Relaxed surfaces of Re2MoAs7 (I4/mmm)

Miller indices refer to the conventional cell with roughly a = 8.8 Å, c = 8.7 Å. A slab's termination, or an adsorbate's site, needn't be the most stable one. Unless it was free, the lattice is the bulk crystal's, which may come from another functional.

A (112) slab (42 As, 6 Mo and 12 Re atoms), relaxed in r2SCAN+rVV10:
60
Lattice="7.5956 0 0 0 12.4408 0 0 0 25.289" pbc="T T F"
As 1.66 3.38 7.193
As 2.864 12.38 7.426
As 3.627 4.49 8.02
As 3.591 7.9 8.217
Mo 5.533 6.242 8.433
As 5.749 1.942 8.451
As 5.732 10.518 8.463
Re 3.315 2.04 8.64
As 0.528 6.272 8.63
Re 3.313 10.352 8.689
As 6.63 8.349 9.526
As 6.617 4.129 9.554
Mo 6.657 0.007 9.704
Re 1.633 4.09 9.661
Re 1.616 8.341 9.698
As 4.136 12.427 9.823
As 1.156 1.553 9.925
As 1.149 10.846 9.891
As 2.415 6.201 10.849
As 4.929 6.218 10.837
As 3.684 3.103 10.889
As 3.691 9.333 10.927
As 6.21 1.571 11.761
As 6.205 10.875 11.76
Mo 0.697 -0.001 11.998
As 0.733 4.146 12.037
Re 5.765 4.103 12.036
Re 5.77 8.339 12.023
As 0.745 8.287 12.058
As 3.237 12.439 12.159
As 6.677 6.223 13.13
As 1.573 10.374 13.231
As 1.586 2.075 13.252
Re 4.149 2.118 13.253
Mo 1.621 6.221 13.291
Re 4.144 10.322 13.266
As 3.704 4.649 13.528
As 3.709 7.787 13.529
As 7.499 0.019 14.44
As 6.23 3.118 14.4
As 6.223 9.328 14.362
As 4.985 0.003 14.452
As 1.162 4.667 15.364
As 1.169 7.815 15.398
As 5.778 6.235 15.466
Re 0.685 2.131 15.628
Mo 3.257 6.214 15.585
Re 0.702 10.321 15.591
As 3.296 2.092 15.735
As 3.284 10.312 15.763
Re 6.599 4.181 16.649
Re 6.601 8.31 16.6
As 1.79 12.389 16.659
As 4.165 4.278 16.838
As 4.182 8.144 16.826
Mo 4.381 12.419 16.856
As 6.323 10.762 17.072
As 6.287 1.731 17.269
As 7.05 6.282 17.863
As 0.659 2.84 18.096

A (112) slab with H added as an adsorbate (42 As, 1 H, 6 Mo and 12 Re atoms), relaxed in r2SCAN+rVV10 with the first 42 atoms held:
61
Lattice="7.5956 0 0 0 12.4408 0 0 0 25.289" pbc="T T F"
As 1.66 3.38 5.943
As 2.864 12.38 6.176
As 3.627 4.49 6.77
As 3.591 7.9 6.967
As 5.749 1.942 7.201
Mo 5.533 6.242 7.183
As 5.732 10.518 7.213
Re 3.315 2.04 7.39
As 0.528 6.272 7.38
Re 3.313 10.352 7.439
As 6.617 4.129 8.304
As 6.63 8.349 8.276
Re 1.633 4.09 8.411
Re 1.616 8.341 8.448
Mo 6.657 0.007 8.454
As 1.149 10.846 8.641
As 4.136 12.427 8.573
As 1.156 1.553 8.675
As 3.684 3.103 9.639
As 2.415 6.201 9.599
As 4.929 6.218 9.587
As 3.691 9.333 9.677
As 6.21 1.571 10.511
As 6.205 10.875 10.51
Mo 0.697 -0.001 10.748
As 0.733 4.146 10.787
Re 5.765 4.103 10.786
As 0.745 8.287 10.808
Re 5.77 8.339 10.773
As 3.237 12.439 10.909
As 6.677 6.223 11.88
As 1.586 2.075 12.002
Re 4.149 2.118 12.003
Mo 1.621 6.221 12.041
Re 4.144 10.322 12.016
As 1.573 10.374 11.981
As 3.704 4.649 12.278
As 3.709 7.787 12.279
As 6.223 9.328 13.112
As 4.985 0.003 13.202
As 7.499 0.019 13.19
As 6.23 3.118 13.15
As 1.166 4.672 14.114
As 1.169 7.822 14.149
As 5.776 6.246 14.222
Mo 3.256 6.23 14.337
Re 0.711 10.336 14.329
Re 0.69 2.136 14.374
As 3.284 2.114 14.519
As 3.288 10.318 14.483
Re 6.615 4.193 15.4
Re 6.603 8.317 15.361
As 1.762 12.408 15.404
As 4.183 4.306 15.585
As 4.183 8.17 15.563
Mo 4.379 12.413 15.663
As 6.332 10.753 15.818
As 6.325 1.74 16.013
As 7.07 6.292 16.612
H 3.799 11.181 16.679
As 0.657 2.844 16.866

A (112) slab with H added as an adsorbate (42 As, 1 H, 6 Mo and 12 Re atoms), relaxed in r2SCAN+rVV10 with the first 42 atoms held:
61
Lattice="7.5956 0 0 0 12.4408 0 0 0 25.289" pbc="T T F"
As 1.66 3.38 5.943
As 2.864 12.38 6.176
As 3.627 4.49 6.77
As 3.591 7.9 6.967
As 5.749 1.942 7.201
Mo 5.533 6.242 7.183
As 5.732 10.518 7.213
Re 3.315 2.04 7.39
As 0.528 6.272 7.38
Re 3.313 10.352 7.439
As 6.617 4.129 8.304
As 6.63 8.349 8.276
Re 1.633 4.09 8.411
Re 1.616 8.341 8.448
Mo 6.657 0.007 8.454
As 1.149 10.846 8.641
As 4.136 12.427 8.573
As 1.156 1.553 8.675
As 3.684 3.103 9.639
As 2.415 6.201 9.599
As 4.929 6.218 9.587
As 3.691 9.333 9.677
As 6.21 1.571 10.511
As 6.205 10.875 10.51
Mo 0.697 -0.001 10.748
As 0.733 4.146 10.787
Re 5.765 4.103 10.786
As 0.745 8.287 10.808
Re 5.77 8.339 10.773
As 3.237 12.439 10.909
As 6.677 6.223 11.88
As 1.586 2.075 12.002
Re 4.149 2.118 12.003
Mo 1.621 6.221 12.041
Re 4.144 10.322 12.016
As 1.573 10.374 11.981
As 3.704 4.649 12.278
As 3.709 7.787 12.279
As 6.223 9.328 13.112
As 4.985 0.003 13.202
As 7.499 0.019 13.19
As 6.23 3.118 13.15
As 1.163 4.659 14.126
As 1.16 7.804 14.15
As 5.775 6.228 14.213
Mo 3.254 6.206 14.335
Re 0.693 10.309 14.346
Re 0.696 2.124 14.365
As 3.301 2.094 14.475
As 3.275 10.274 14.518
Re 6.593 4.166 15.404
Re 6.598 8.29 15.357
As 1.769 12.402 15.353
As 4.163 4.254 15.579
As 4.169 8.129 15.582
Mo 4.312 12.398 15.644
As 6.332 10.73 15.857
As 6.324 1.69 15.958
As 7.019 6.268 16.629
H 3.886 1.095 16.858
As 0.622 2.818 16.871

A (112) slab (42 As, 6 Mo and 12 Re atoms), relaxed in HSE06+D4 with the first 42 atoms held:
60
Lattice="7.5956 0 0 0 12.4408 0 0 0 25.289" pbc="T T F"
As 1.66 3.38 5.943
As 2.864 12.38 6.176
As 3.627 4.49 6.77
As 3.591 7.9 6.967
As 5.749 1.942 7.201
Mo 5.533 6.242 7.183
As 5.732 10.518 7.213
Re 3.315 2.04 7.39
As 0.528 6.272 7.38
Re 3.313 10.352 7.439
As 6.617 4.129 8.304
As 6.63 8.349 8.276
Re 1.633 4.09 8.411
Re 1.616 8.341 8.448
Mo 6.657 0.007 8.454
As 1.149 10.846 8.641
As 4.136 12.427 8.573
As 1.156 1.553 8.675
As 3.684 3.103 9.639
As 2.415 6.201 9.599
As 4.929 6.218 9.587
As 3.691 9.333 9.677
As 6.21 1.571 10.511
As 6.205 10.875 10.51
Mo 0.697 -0.001 10.748
As 0.733 4.146 10.787
Re 5.765 4.103 10.786
As 0.745 8.287 10.808
Re 5.77 8.339 10.773
As 3.237 12.439 10.909
As 6.677 6.223 11.88
As 1.586 2.075 12.002
Re 4.149 2.118 12.003
Mo 1.621 6.221 12.041
Re 4.144 10.322 12.016
As 1.573 10.374 11.981
As 3.704 4.649 12.278
As 3.709 7.787 12.279
As 6.223 9.328 13.112
As 4.985 0.003 13.202
As 7.499 0.019 13.19
As 6.23 3.118 13.15
As 1.164 4.668 14.078
As 1.17 7.812 14.101
As 5.774 6.232 14.176
Mo 3.253 6.215 14.298
Re 0.702 10.324 14.32
Re 0.688 2.13 14.352
As 3.295 2.095 14.446
As 3.283 10.313 14.472
Re 6.604 4.177 15.35
Re 6.599 8.316 15.309
As 1.787 12.397 15.328
As 4.188 4.273 15.472
As 4.195 8.15 15.472
Mo 4.359 12.423 15.569
As 6.29 10.772 15.742
As 6.277 1.728 15.943
As 7.076 6.279 16.513
As 0.632 2.822 16.809

A (112) slab with H added as an adsorbate (42 As, 1 H, 6 Mo and 12 Re atoms), relaxed in HSE06+D4 with the first 42 atoms held:
61
Lattice="7.5956 0 0 0 12.4408 0 0 0 25.289" pbc="T T F"
As 1.66 3.38 5.943
As 2.864 12.38 6.176
As 3.627 4.49 6.77
As 3.591 7.9 6.967
As 5.749 1.942 7.201
Mo 5.533 6.242 7.183
As 5.732 10.518 7.213
Re 3.315 2.04 7.39
As 0.528 6.272 7.38
Re 3.313 10.352 7.439
As 6.617 4.129 8.304
As 6.63 8.349 8.276
Re 1.633 4.09 8.411
Re 1.616 8.341 8.448
Mo 6.657 0.007 8.454
As 1.149 10.846 8.641
As 4.136 12.427 8.573
As 1.156 1.553 8.675
As 3.684 3.103 9.639
As 2.415 6.201 9.599
As 4.929 6.218 9.587
As 3.691 9.333 9.677
As 6.21 1.571 10.511
As 6.205 10.875 10.51
Mo 0.697 -0.001 10.748
As 0.733 4.146 10.787
Re 5.765 4.103 10.786
As 0.745 8.287 10.808
Re 5.77 8.339 10.773
As 3.237 12.439 10.909
As 6.677 6.223 11.88
As 1.586 2.075 12.002
Re 4.149 2.118 12.003
Mo 1.621 6.221 12.041
Re 4.144 10.322 12.016
As 1.573 10.374 11.981
As 3.704 4.649 12.278
As 3.709 7.787 12.279
As 6.223 9.328 13.112
As 4.985 0.003 13.202
As 7.499 0.019 13.19
As 6.23 3.118 13.15
As 1.166 4.66 14.094
As 1.157 7.802 14.094
As 5.772 6.226 14.174
Re 0.699 2.123 14.338
Mo 3.251 6.212 14.294
Re 0.699 10.315 14.325
As 3.299 2.102 14.438
As 3.28 10.271 14.477
Re 6.599 8.29 15.313
As 1.767 12.421 15.282
Re 6.6 4.162 15.352
As 4.193 4.259 15.462
As 4.181 8.13 15.487
Mo 4.284 12.405 15.602
As 6.319 10.739 15.772
As 6.309 1.684 15.888
As 7.055 6.268 16.536
H 3.854 1.14 16.756
As 0.574 2.793 16.845
